Relaxed structures: P42/mnm MgF2(101) on R-3 La4Ti3O12(01-12)

2 cells of MgF2(101) on 1 of La4Ti3O12(01-12), with [10-1] along [2-1-10]; the film is strained by +1.0% and +1.0% in the plane and −0.6% along its normal. The learned potential PET-MAD placed the film on the substrate, for up to three pairs of terminations. DFT then relaxed up to 6 Å on each side of the interface, with the rest of the substrate held and the rest of the film rigid, and the same atoms of each slab alone.

The interface (64 F, 16 La, 32 Mg, 48 O and 12 Ti atoms), relaxed in r2SCAN+rVV10:
172
Lattice="5.5496 0 0 0 9.2656 0 0 0 50.4" pbc="T T F"
O 2.965 5.258 6.562
La 5.33 4.856 6.734
O 1.361 0.367 6.973
O 5.297 7.107 7.123
La 2.85 7.782 7.163
O 4.075 0.509 7.405
O 1.335 3.07 7.475
Ti 0.105 1.399 7.62
O 4.249 3.152 8.003
Ti 2.637 4.25 8.168
O 1.121 5.405 8.633
O 4.034 5.636 8.992
Ti 0.01 7.055 8.995
O 1.633 7.983 9.153
La 2.821 1.066 9.45
O 0.388 1.333 9.429
O 4.3 8.24 9.681
O 2.458 3.683 10.079
La 5.522 3.7 10.197
La 2.779 6.513 10.86
O 0.309 6.502 10.963
O 4.02 1.983 11.352
O 2.409 8.928 11.643
La 0 9.224 11.572
O 1.173 2.216 11.913
Ti 2.775 3.155 12.102
O 4.324 4.556 12.144
O 1.546 4.748 12.665
Ti 0 5.942 12.782
O 4.004 7.135 12.899
O 1.226 7.327 13.419
Ti 2.775 8.729 13.462
O 4.377 0.402 13.651
O 3.141 2.956 13.921
La 0 2.66 13.991
O 1.539 0.622 14.246
La 2.775 5.373 14.699
O 5.229 5.482 14.657
O 3.095 8.063 15.416
La 0 8.172 15.374
O 1.236 3.658 15.827
La 2.775 1.62 16.082
O 5.183 1.324 16.152
O 3.948 3.878 16.422
Ti 0 4.816 16.611
O 1.549 6.218 16.654
O 4.321 6.41 17.174
Ti 2.775 7.604 17.291
O 1.229 8.797 17.409
O 4.001 8.989 17.929
Ti 0 1.125 17.971
O 1.602 2.064 18.16
O 0.375 4.598 18.409
La 2.808 4.334 18.485
O 4.31 2.3 18.722
O 2.45 7.092 19.112
La 0.007 7.046 19.182
La 2.777 0.518 19.922
O 0.263 0.555 19.969
O 4.065 5.281 20.372
La 0.089 3.18 20.526
O 2.586 2.963 20.803
O 1.212 5.456 20.869
Ti 2.789 6.468 21.036
O 4.279 7.909 20.988
O 1.537 8.104 21.583
Ti 5.521 9.244 21.906
O 3.785 0.97 22.152
O 1.014 1.444 22.414
Ti 2.946 2.752 22.563
O 4.615 3.542 22.802
O 3.116 6.344 22.795
La 5.489 5.867 22.858
O 1.87 3.921 23.53
O 5.215 8.242 23.545
La 2.757 8.533 23.661
Mg 0.526 2.596 24.093
F 2.297 1.552 24.604
F 4.857 1.379 24.728
F 1.382 6.614 24.784
F 4.222 6.072 25.029
Mg 2.534 4.993 25.334
Mg 5.395 7.616 25.58
Mg 3.59 1.441 26.068
F 0.854 4.279 26.105
F 3.718 8.622 26.124
F 3.486 3.501 26.192
F 0.995 8.955 26.228
F 2.477 6.064 27.164
F 5.241 6.724 27.31
F 4.975 1.823 27.4
F 2.369 1.584 27.51
Mg 0.829 5.213 27.908
Mg 0.807 0.548 27.999
Mg 3.561 7.494 28.01
Mg 3.594 3.037 28.151
F 4.776 4.388 28.742
F 1.97 3.885 28.818
F 1.975 8.406 28.753
F 4.724 8.902 28.789
F 0.737 1.48 29.791
F 0.733 6.136 29.762
F 3.483 6.604 29.778
F 3.538 2.063 29.863
Mg 4.671 0.593 30.549
Mg 1.896 2.909 30.549
Mg 4.671 5.226 30.549
Mg 1.896 7.542 30.549
F 0.295 3.824 31.302
F 3.067 4.309 31.306
F 0.295 8.457 31.302
F 3.067 8.941 31.306
F 4.59 1.51 32.303
F 1.813 1.994 32.306
F 4.59 6.143 32.303
F 1.813 6.627 32.306
Mg 2.987 0.593 33.059
Mg 0.212 2.909 33.059
Mg 2.987 5.226 33.059
Mg 0.212 7.542 33.059
F 4.161 3.824 33.812
F 1.384 4.309 33.816
F 4.161 8.457 33.812
F 1.384 8.941 33.816
F 2.906 1.51 34.813
F 0.13 1.994 34.816
F 2.906 6.143 34.813
F 0.13 6.627 34.816
Mg 1.304 0.593 35.569
Mg 4.078 2.909 35.569
Mg 1.304 5.226 35.569
Mg 4.078 7.542 35.569
F 2.477 3.824 36.322
F 5.25 4.309 36.326
F 2.477 8.457 36.322
F 5.25 8.941 36.326
F 1.223 1.51 37.323
F 3.996 1.994 37.326
F 1.223 6.143 37.323
F 3.996 6.627 37.326
Mg 5.17 0.593 38.079
Mg 2.395 2.909 38.079
Mg 5.17 5.226 38.079
Mg 2.395 7.542 38.079
F 0.793 3.824 38.832
F 3.566 4.309 38.836
F 0.793 8.457 38.832
F 3.566 8.941 38.836
F 5.1 1.5 39.848
F 2.326 2.002 39.849
F 5.1 6.133 39.848
F 2.326 6.635 39.849
Mg 3.493 0.613 40.602
Mg 0.718 2.888 40.6
Mg 3.493 5.245 40.602
Mg 0.718 7.521 40.6
F 4.663 3.823 41.3
F 1.888 4.309 41.3
F 4.663 8.456 41.3
F 1.888 8.941 41.3
F 3.396 1.507 42.427
F 0.621 1.996 42.427
F 3.396 6.14 42.427
F 0.621 6.628 42.427
Mg 1.751 0.458 43.081
Mg 4.527 3.041 43.084
Mg 1.751 5.091 43.081
Mg 4.527 7.674 43.084
F 2.998 3.854 43.855
F 0.221 4.282 43.858
F 2.998 8.487 43.855
F 0.221 8.915 43.858

The strained slab of P42/mnm MgF2(101) alone (64 F and 32 Mg atoms), relaxed in r2SCAN+rVV10:
96
Lattice="5.5496 0 0 0 9.2656 0 0 0 33.6" pbc="T T F"
F 4.084 1.52 7.263
F 1.31 1.958 7.263
F 4.083 6.152 7.264
F 1.309 6.591 7.264
Mg 2.548 0.714 8.024
Mg 5.323 2.762 8.025
Mg 2.548 5.347 8.025
Mg 5.323 7.395 8.025
F 3.673 3.808 8.682
F 0.899 4.301 8.683
F 3.672 8.44 8.682
F 0.9 8.932 8.683
F 2.409 1.489 9.81
F 5.184 1.988 9.811
F 2.409 6.122 9.81
F 5.184 6.621 9.811
Mg 0.798 0.557 10.504
Mg 3.573 2.92 10.504
Mg 0.799 5.19 10.505
Mg 3.573 7.552 10.504
F 1.964 3.8 11.261
F 4.738 4.31 11.261
F 1.963 8.432 11.261
F 4.738 8.943 11.261
F 0.735 1.476 12.28
F 3.508 2 12.28
F 0.734 6.109 12.28
F 3.509 6.633 12.28
Mg 4.671 0.581 13.034
Mg 1.896 2.897 13.035
Mg 4.671 5.213 13.034
Mg 1.896 7.53 13.035
F 0.294 3.812 13.788
F 3.067 4.296 13.791
F 0.294 8.445 13.788
F 3.067 8.929 13.791
F 4.59 1.498 14.788
F 1.813 1.982 14.791
F 4.59 6.13 14.788
F 1.813 6.615 14.791
Mg 2.987 0.581 15.544
Mg 0.212 2.897 15.545
Mg 2.987 5.213 15.544
Mg 0.212 7.53 15.545
F 4.16 3.812 16.298
F 1.383 4.296 16.301
F 4.16 8.445 16.298
F 1.383 8.929 16.301
F 2.906 1.498 17.298
F 0.13 1.982 17.301
F 2.906 6.13 17.298
F 0.13 6.615 17.301
Mg 1.304 0.581 18.054
Mg 4.078 2.897 18.055
Mg 1.304 5.213 18.054
Mg 4.078 7.53 18.055
F 2.477 3.812 18.808
F 5.249 4.296 18.811
F 2.477 8.445 18.808
F 5.249 8.929 18.811
F 1.223 1.498 19.808
F 3.996 1.982 19.811
F 1.223 6.13 19.808
F 3.996 6.615 19.811
Mg 5.17 0.581 20.564
Mg 2.394 2.897 20.565
Mg 5.17 5.213 20.564
Mg 2.394 7.53 20.565
F 0.793 3.812 21.318
F 3.566 4.296 21.321
F 0.793 8.445 21.318
F 3.566 8.929 21.321
F 5.1 1.488 22.333
F 2.326 1.99 22.334
F 5.1 6.12 22.333
F 2.326 6.623 22.334
Mg 3.493 0.601 23.087
Mg 0.718 2.876 23.086
Mg 3.493 5.233 23.087
Mg 0.718 7.509 23.086
F 4.663 3.811 23.786
F 1.888 4.296 23.786
F 4.663 8.444 23.786
F 1.888 8.929 23.786
F 3.395 1.495 24.912
F 0.62 1.984 24.913
F 3.395 6.128 24.912
F 0.62 6.616 24.913
Mg 1.751 0.446 25.567
Mg 4.527 3.029 25.569
Mg 1.751 5.079 25.567
Mg 4.527 7.662 25.569
F 2.998 3.842 26.341
F 0.221 4.27 26.344
F 2.998 8.475 26.341
F 0.221 8.902 26.344
